Relaxed structures from a DFT study of atomic F adsorbed on bare Ge(100), with buckled dimers (p(2×2))

They can include metastable forms and reference structures, such as a clean host or a free molecule. Learned potentials proposed many of the starting structures, and made any amorphous part.

A slab (FGe56H16, net moment 1 μB), relaxed in r2SCAN+rVV10 with the first 32 atoms held:
73
Lattice="11.3135 0 0 0 11.3135 0 0 0 27" pbc="T T F"
H 3.683 0.842 5.007
H 9.322 0.855 5
H 4.815 1.974 5.007
H 10.459 1.992 5
H 0.855 3.665 5
H 6.498 3.683 5.007
H 1.992 4.802 5
H 7.63 4.815 5.007
H 3.665 6.511 5
H 9.34 6.498 5.007
H 4.802 7.649 5
H 10.472 7.63 5.007
H 0.842 9.34 5.007
H 6.511 9.322 5
H 1.974 10.472 5.007
H 7.649 10.459 5
Ge 2.828 0 5.938
Ge 8.485 0 5.938
Ge 0 2.828 5.938
Ge 5.657 2.828 5.938
Ge 2.828 5.657 5.938
Ge 8.485 5.657 5.938
Ge 0 8.485 5.938
Ge 5.657 8.485 5.938
Ge 1.414 1.414 7.353
Ge 7.071 1.414 7.353
Ge 4.243 4.243 7.353
Ge 9.899 4.243 7.353
Ge 1.414 7.071 7.353
Ge 7.071 7.071 7.353
Ge 4.243 9.899 7.353
Ge 9.899 9.899 7.353
Ge 11.305 0.01 8.758
Ge 8.524 2.793 8.758
Ge 2.783 2.874 8.761
Ge 0.015 5.642 8.762
Ge 5.647 5.665 8.758
Ge 2.864 8.447 8.758
Ge 8.451 8.519 8.759
Ge 5.663 11.307 8.764
Ge 4.216 1.44 10.088
Ge 7.091 4.228 10.088
Ge 9.886 7.084 10.086
Ge 1.428 9.879 10.087
Ge 9.926 1.406 10.25
Ge 4.25 7.045 10.25
Ge 1.397 4.26 10.274
Ge 7.058 9.912 10.252
Ge 5.663 2.825 11.474
Ge 8.513 5.635 11.467
Ge 0.022 8.457 11.467
Ge 2.831 11.306 11.473
Ge 8.48 0.017 11.692
Ge 11.307 2.827 11.731
Ge 2.83 5.664 11.731
Ge 5.639 8.491 11.692
Ge 7.121 7.014 13.009
Ge 9.956 9.849 13.01
Ge 1.58 1.459 13.065
Ge 7.107 1.558 13.063
Ge 4.198 4.077 13.065
Ge 9.763 4.235 13.06
Ge 1.423 7.208 13.06
Ge 4.099 9.865 13.062
Ge 4.971 0.687 13.847
Ge 6.355 4.869 13.859
Ge 0.788 10.616 13.858
Ge 10.885 6.086 14.237
Ge 9.11 7.86 14.189
Ge 3.278 2.379 14.682
Ge 8.092 3.235 14.669
Ge 2.423 8.879 14.669
F 8.64 8.328 15.817
